Relaxed structures from a DFT study of H at the coincidence interface of Mo(110) with TiN(001)

They can include metastable forms and reference structures, such as a clean host or a free molecule. Learned potentials proposed many of the starting structures, and made any amorphous part.

A slab (HMo70N40Ti40), relaxed in r2SCAN with the first 32 atoms held:
151
Lattice="8.1857 0 0 1.819 10.29 0 0 0 33.25" pbc="T T F"
N 4.089 0.005 12.863
N 6.086 2.062 12.922
N 3.911 8.238 12.922
N 8.182 0.005 13.041
Ti 6.168 0.064 13.035
Ti 4.034 2.011 12.991
Ti 6.02 4.098 13.034
Ti 3.977 6.202 13.034
Ti 5.963 8.289 12.991
Ti 3.829 10.236 13.035
N 2.019 2.01 13.082
Ti 8.172 2.113 13.133
N 4.009 4.092 13.115
N 8.086 4.113 13.121
Ti 1.993 4.152 13.093
Ti 8.005 6.148 13.093
N 1.911 6.187 13.121
N 5.988 6.208 13.115
Ti 1.825 8.187 13.133
N 7.979 8.29 13.082
Mo 4.084 3.924 15.32
Mo 5.913 6.376 15.32
Mo 2.296 1.404 15.428
Mo 7.701 8.896 15.428
Mo 7.676 1.217 15.636
Mo 5.024 1.285 15.592
Mo 6.889 3.854 15.612
Mo 3.108 6.446 15.612
Mo 4.973 9.015 15.592
Mo 2.321 9.083 15.636
Mo 1.295 3.851 15.683
Mo 8.702 6.449 15.683
N 2.042 0.005 6.499
N 6.136 0.005 6.499
N 4.043 2.067 6.505
N 8.138 2.067 6.509
N 1.952 4.123 6.532
N 6.045 4.124 6.524
N 3.952 6.176 6.524
N 8.045 6.177 6.532
N 1.859 8.233 6.509
N 5.954 8.233 6.505
Ti 4.089 0.005 6.67
Ti 8.182 0.005 6.69
Ti 1.997 2.068 6.703
Ti 6.091 2.07 6.686
Ti 3.998 4.125 6.713
Ti 8.091 4.125 6.714
Ti 1.906 6.175 6.714
Ti 5.999 6.176 6.713
Ti 3.906 8.231 6.686
Ti 8 8.232 6.703
Ti 2.038 0.005 8.714
N 4.089 0.005 8.677
Ti 6.14 0.005 8.714
N 8.182 0.005 8.716
N 1.997 2.065 8.735
Ti 4.042 2.066 8.722
N 6.092 2.065 8.701
Ti 8.14 2.064 8.722
Ti 1.952 4.121 8.746
Ti 6.044 4.125 8.739
N 8.092 4.122 8.747
N 1.906 6.178 8.747
Ti 3.953 6.175 8.739
Ti 8.045 6.179 8.747
Ti 1.857 8.236 8.722
N 3.905 8.235 8.701
Ti 5.955 8.234 8.723
N 8.001 8.235 8.735
N 3.998 4.122 8.752
N 6 6.178 8.752
Ti 4.089 0.005 10.83
Ti 6.102 2.06 10.843
Ti 3.895 8.24 10.843
N 2.038 0.005 10.872
N 6.14 0.005 10.872
Ti 8.182 0.005 10.861
Ti 1.989 2.057 10.879
N 4.042 2.064 10.872
N 8.141 2.062 10.905
N 1.95 4.12 10.932
Ti 3.994 4.117 10.908
N 6.047 4.125 10.903
Ti 8.098 4.113 10.885
Ti 1.9 6.187 10.885
N 3.951 6.176 10.903
Ti 6.003 6.183 10.908
N 8.047 6.18 10.932
N 1.856 8.238 10.905
N 5.956 8.236 10.872
Ti 8.008 8.243 10.879
Mo 4.09 0.006 17.676
Mo 3.178 2.602 17.726
Mo 5.88 2.581 17.712
Mo 5 5.152 17.71
Mo 4.119 7.722 17.712
Mo 6.822 7.702 17.726
Mo 1.369 0.046 17.778
Mo 0.462 2.552 17.789
Mo 2.304 5.145 17.768
Mo 7.695 5.158 17.767
Mo 9.539 7.751 17.789
Mo 8.632 10.257 17.779
Mo 2.297 1.283 19.978
Mo 4.998 1.298 19.977
Mo 7.71 1.291 19.986
Mo 1.359 3.859 19.976
Mo 4.102 3.862 19.972
Mo 6.819 3.867 19.972
Mo 3.183 6.437 19.972
Mo 5.899 6.442 19.971
Mo 8.643 6.446 19.975
Mo 2.293 9.013 19.986
Mo 5.005 9.007 19.977
Mo 7.705 9.021 19.978
Mo 1.36 0.015 22.209
Mo 4.096 0.007 22.245
Mo 6.827 0.005 22.209
Mo 0.466 2.581 22.2
Mo 3.178 2.587 22.211
Mo 5.888 2.56 22.209
Mo 7.722 5.143 22.187
Mo 2.281 5.165 22.186
Mo 5.003 5.153 22.196
Mo 4.118 7.745 22.208
Mo 6.826 7.718 22.209
Mo 9.54 7.727 22.198
Mo 2.28 1.282 24.448
Mo 7.697 1.32 24.426
Mo 1.339 3.874 24.414
Mo 4.107 3.867 24.439
Mo 6.826 3.871 24.384
Mo 3.179 6.436 24.381
Mo 5.896 6.441 24.442
Mo 8.666 6.434 24.418
Mo 2.307 8.992 24.429
Mo 7.732 9.017 24.446
Mo 5.005 1.313 24.475
Mo 5.013 8.985 24.474
H 3.586 0.372 25.574
Mo 3.025 2.632 26.533
Mo 8.62 2.612 26.528
Mo 1.388 7.713 26.532
Mo 6.982 7.708 26.524
Mo 1.154 0.116 26.582
Mo 2.338 5.098 26.569
Mo 7.674 5.219 26.558
Mo 8.832 10.186 26.598
Mo 5.405 4.043 26.757
Mo 4.59 6.304 26.754
